Relaxed surfaces of YZn (Cmcm)

Miller indices refer to the conventional cell with roughly a = 4.0 Å, b = 11.2 Å, c = 4.2 Å. A slab's termination, or an adsorbate's site, needn't be the most stable one. Unless it was free, the lattice is the bulk crystal's, which may come from another functional.

A (111) slab (8 Y and 8 Zn atoms, net moment 3.1 μB), relaxed in r2SCAN with the first 8 atoms held:
16
Lattice="5.7951 0 0 1.2204 5.833 0 0 0 24.6313" pbc="T T F"
Zn 3.736 0.57 10.424
Y 0.839 1.456 10.648
Y 3.736 3.675 11.209
Zn 6.634 4.561 11.433
Zn 2.516 5.702 13.198
Y 4.193 0.754 13.422
Y 1.295 2.973 13.983
Zn 4.193 3.859 14.207
Zn 0.263 1.246 7.854
Y 3.194 2.068 7.978
Y 6.065 4.371 8.481
Zn 3.143 5.189 8.668
Zn 6.006 5.073 15.964
Y 1.864 0.059 16.151
Y 4.735 2.362 16.654
Zn 1.871 3.183 16.777

A (100) slab (12 Y and 12 Zn atoms, net moment 4.8 μB), relaxed in r2SCAN:
24
Lattice="4.4088 0 0 0 11.3098 0 0 0 24.7024" pbc="T T F"
Y 3.307 1.706 7.709
Y 1.102 9.604 7.709
Zn 3.307 4.927 7.813
Zn 1.102 6.383 7.813
Zn 1.102 0.781 9.413
Zn 3.307 10.529 9.413
Y 1.102 3.922 9.624
Y 3.307 7.387 9.624
Y 3.307 1.649 11.334
Y 1.102 9.66 11.334
Zn 3.307 4.884 11.467
Zn 1.102 6.426 11.467
Zn 1.102 0.771 13.235
Zn 3.307 10.539 13.235
Y 1.102 4.006 13.368
Y 3.307 7.304 13.368
Y 3.307 1.733 15.078
Y 1.102 9.577 15.078
Zn 3.307 4.874 15.289
Zn 1.102 6.436 15.289
Zn 1.102 0.728 16.89
Zn 3.307 10.582 16.89
Y 1.102 3.949 16.994
Y 3.307 7.361 16.994
